Relaxed point defects in Li3In17N18 (Pm)

Each is one defect in a periodic cell, named by the atoms that it adds and removes. Nearby atoms may have rearranged, and its site needn't be the most stable one. Unless it was free, the lattice is the bulk crystal's, which may come from another functional.

One interstitial Cu atom (CuIn68Li12N72), relaxed in r2SCAN with the lattice free:
153
Lattice="6.1739 -10.6543 -0.0136 0 21.3085 0 18.4683 -21.3085 17.1304" pbc="T T T"
Li 0.149 -0.004 0.036
Li 0.149 10.634 0.036
Li 3.179 -5.34 0.066
Li 3.163 5.315 0.158
In 2.28 -0.028 1.545
In 2.28 10.657 1.545
In 5.265 -1.852 1.579
In 5.259 1.799 1.607
In 5.259 8.831 1.607
In 5.265 12.481 1.579
In 2.121 14.143 1.638
In 2.121 17.795 1.638
In 5.322 -5.34 1.726
In 2.151 3.468 1.666
In 5.311 5.315 1.672
In 2.151 7.161 1.666
N 6.337 -0.024 2.166
N 6.337 10.653 2.166
N 3.198 15.969 2.226
N 3.238 -1.798 2.295
N 3.236 1.736 2.316
N 3.196 5.315 2.254
N 3.236 8.894 2.316
N 3.238 12.427 2.295
N 6.303 -7.126 2.356
N 6.303 -3.553 2.356
N 6.282 3.528 2.351
N 6.282 7.102 2.351
In 9.393 -5.34 4.43
In 6.323 -0.017 4.378
In 9.388 5.315 4.42
In 6.323 10.646 4.378
In 9.404 -12.442 4.462
In 9.405 -8.905 4.476
In 6.311 -7.124 4.524
In 6.311 -3.555 4.524
In 9.405 -1.774 4.476
In 9.404 1.763 4.462
In 6.307 3.533 4.519
In 6.307 7.097 4.519
N 11.436 -15.994 5.134
N 11.461 -12.415 5.12
N 8.353 -10.674 5.12
N 11.465 -8.922 5.119
N 8.382 -7.116 5.138
N 11.438 -5.34 5.14
N 8.382 -3.563 5.138
N 11.465 -1.757 5.119
N 8.353 -0.005 5.12
N 11.461 1.736 5.12
N 8.378 3.544 5.135
N 8.378 7.086 5.135
In 11.467 -12.427 7.297
In 11.468 -8.91 7.295
In 8.386 -7.11 7.315
In 11.451 -5.34 7.318
In 8.386 -3.569 7.315
In 11.468 -1.769 7.295
In 8.364 -0.009 7.296
In 11.467 1.747 7.297
In 8.391 3.549 7.319
In 11.447 5.315 7.32
In 8.391 7.08 7.319
In 8.364 10.639 7.296
N 12.498 -14.211 7.965
N 12.502 -10.668 8.004
N 9.411 -8.899 7.976
N 12.497 -7.124 7.957
N 9.406 -5.34 8.022
N 12.497 -3.555 7.957
N 9.411 -1.78 7.976
N 12.502 -0.011 8.004
N 9.413 1.756 7.976
N 12.498 3.532 7.965
N 9.409 5.315 8.036
N 9.413 8.874 7.976
In 15.584 -19.551 10.131
In 12.506 -14.218 10.139
In 15.584 -12.437 10.131
In 15.585 -8.897 10.133
In 12.515 -7.132 10.126
In 12.515 -3.547 10.126
In 15.585 -1.783 10.133
In 12.506 3.539 10.139
In 15.585 -15.994 10.186
In 12.499 -10.672 10.171
In 15.595 -5.34 10.22
In 12.499 -0.007 10.171
N 17.638 -23.105 10.839
N 17.635 -19.545 10.827
N 14.556 -17.786 10.846
N 17.671 -15.994 10.789
N 14.556 -14.201 10.846
N 17.635 -12.443 10.827
N 17.638 -8.882 10.839
N 14.551 -7.143 10.828
N 17.683 -5.34 10.823
N 14.551 -3.537 10.828
N 14.557 -10.669 10.851
N 14.557 -0.01 10.851
In 17.748 -15.994 12.928
In 17.635 -19.533 12.982
In 14.574 -14.174 13.012
In 17.635 -12.455 12.982
In 14.544 -10.664 13.01
In 17.627 -8.863 12.995
In 14.594 -7.122 13.015
In 17.674 -5.34 13.006
In 14.594 -3.557 13.015
In 17.627 -1.816 12.995
In 14.544 -0.015 13.01
In 14.574 3.495 13.012
N 15.621 -5.34 13.491
N 15.579 -15.994 13.611
N 18.717 -17.805 13.728
N 18.717 -14.183 13.728
N 18.649 -21.332 13.778
N 15.593 -12.412 13.783
N 18.649 -10.656 13.778
N 15.586 -8.921 13.788
N 18.704 -7.123 13.79
N 18.704 -3.556 13.79
N 15.586 -1.758 13.788
N 15.593 1.733 13.783
Cu 16.542 -15.994 15.193
Li 17.214 -10.692 15.226
Li 17.214 0.012 15.226
Li 19.304 -22.508 15.281
Li 19.304 -20.193 15.263
Li 19.304 -11.795 15.263
Li 19.304 -9.48 15.281
Li 20.423 -5.34 15.263
Li 21.766 -15.994 15.354
In 18.679 -17.708 15.95
In 18.679 -14.28 15.95
In 21.745 -23.292 15.982
In 21.73 -19.45 15.996
In 21.73 -12.537 15.996
In 21.745 -8.695 15.982
In 18.449 -7.069 16.006
In 18.449 -3.61 16.006
N 23.847 -30.268 16.495
N 23.847 -23.028 16.495
N 20.616 -21.356 16.471
N 23.819 -19.676 16.521
N 23.819 -12.312 16.521
N 20.616 -10.631 16.471
N 20.57 -24.985 16.592
N 20.719 -17.687 16.623
N 23.556 -15.994 16.628
N 20.719 -14.301 16.623
N 20.57 -7.003 16.592
N 23.777 -26.648 16.692
